Relaxed crystal structures

Ag2ZnSnTeS3 (Cm), relaxed in r2SCAN+rVV10:
{"group": "Cm", "cell": {"a": 8.11, "b": 7.781, "c": 7.404, "beta": 123.28}, "sites": [["Ag", "4b", 0, 0.2048, 0], ["Zn", "2a", 0.4929, 0, 0.458], ["Sn", "2a", 0.9841, 0, 0.4739], ["Te", "2a", 0.3864, 0, 0.7382], ["S", "2a", 0.8362, 0, 0.6823], ["S", "4b", 0.372, 0.2468, 0.2395]]}

Ag2ZnSnTeSe3 (Cm), relaxed in r2SCAN+rVV10:
{"group": "Cm", "cell": {"a": 8.38, "b": 8.185, "c": 7.595, "beta": 123.36}, "sites": [["Ag", "4b", 0, 0.2298, 0], ["Zn", "2a", 0.4948, 0, 0.4769], ["Sn", "2a", 0.986, 0, 0.4845], ["Te", "2a", 0.3799, 0, 0.7393], ["Se", "2a", 0.8457, 0, 0.7108], ["Se", "4b", 0.374, 0.2441, 0.2471]]}

Ag2ZnGeTeS3 (Cm), relaxed in r2SCAN+rVV10:
{"group": "Cm", "cell": {"a": 7.895, "b": 7.587, "c": 7.275, "beta": 122.51}, "sites": [["Ag", "4b", 0, 0.2022, 0], ["Zn", "2a", 0.4869, 0, 0.4631], ["Ge", "2a", 0.9736, 0, 0.4711], ["Te", "2a", 0.3581, 0, 0.7313], ["S", "2a", 0.8377, 0, 0.6715], ["S", "4b", 0.3739, 0.2609, 0.2515]]}

ZnAu2SnTeS3 (Cm), relaxed in r2SCAN+rVV10:
{"group": "Cm", "cell": {"a": 8.094, "b": 7.791, "c": 7.375, "beta": 123.38}, "sites": [["Au", "4b", 0, 0.1984, 0], ["Zn", "2a", 0.6, 0, 0.4867], ["Sn", "2a", 1.1084, 0, 0.5167], ["Te", "2a", 0.5133, 0, 0.7909], ["S", "2a", 0.9435, 0, 0.7172], ["S", "4b", 0.454, 0.2478, 0.2816]]}

Ag2ZnSnSeS3 (Cm), relaxed in r2SCAN+rVV10:
{"group": "Cm", "cell": {"a": 7.865, "b": 7.726, "c": 7.292, "beta": 122.73}, "sites": [["Ag", "4b", 0, 0.2267, 0], ["Zn", "2a", 0.4968, 0, 0.4807], ["Sn", "2a", 0.9962, 0, 0.4886], ["Se", "2a", 0.379, 0, 0.7329], ["S", "2a", 0.8492, 0, 0.7069], ["S", "4b", 0.3799, 0.2451, 0.2564]]}

Ag2ZnGeSeS3 (Cm), relaxed in r2SCAN+rVV10:
{"group": "Cm", "cell": {"a": 7.641, "b": 7.505, "c": 7.188, "beta": 122.01}, "sites": [["Ag", "4b", 0, 0.2237, 0], ["Zn", "2a", 0.4928, 0, 0.4833], ["Ge", "2a", 0.9906, 0, 0.4872], ["Se", "2a", 0.354, 0, 0.7241], ["S", "2a", 0.854, 0, 0.6954], ["S", "4b", 0.3837, 0.2597, 0.2679]]}
